Relaxed crystal structures

Co2Pd4As3 (Amm2), relaxed in r2SCAN:
{"group": "Amm2", "cell": {"a": 3.687, "b": 10.706, "c": 6.424}, "sites": [["Co", "4d", 0, 0.1291, 0], ["Pd", "2a", 0, 0, 0.3891], ["Pd", "2b", 0.5, 0, 0.7251], ["Pd", "4e", 0.5, 0.1994, 0.3347], ["As", "2b", 0.5, 0, 0.1056], ["As", "4d", 0, 0.1751, 0.6469]]}
